Relaxed crystal structures

DyFe2Co2B (Cmm2), relaxed in r2SCAN:
{"group": "Cmm2", "cell": {"a": 5.098, "b": 8.729, "c": 6.88}, "sites": [["Dy", "2a", 0, 0, 0], ["Dy", "2a", 0, 0, 0.4958], ["Fe", "4c", 0.25, 0.25, 0.7152], ["Fe", "4e", 0, 0.3343, 0.0075], ["Co", "2b", 0, 0.5, 0.2888], ["Co", "2b", 0, 0.5, 0.7157], ["Co", "4c", 0.25, 0.25, 0.2897], ["B", "4e", 0, 0.3335, 0.4985]]}
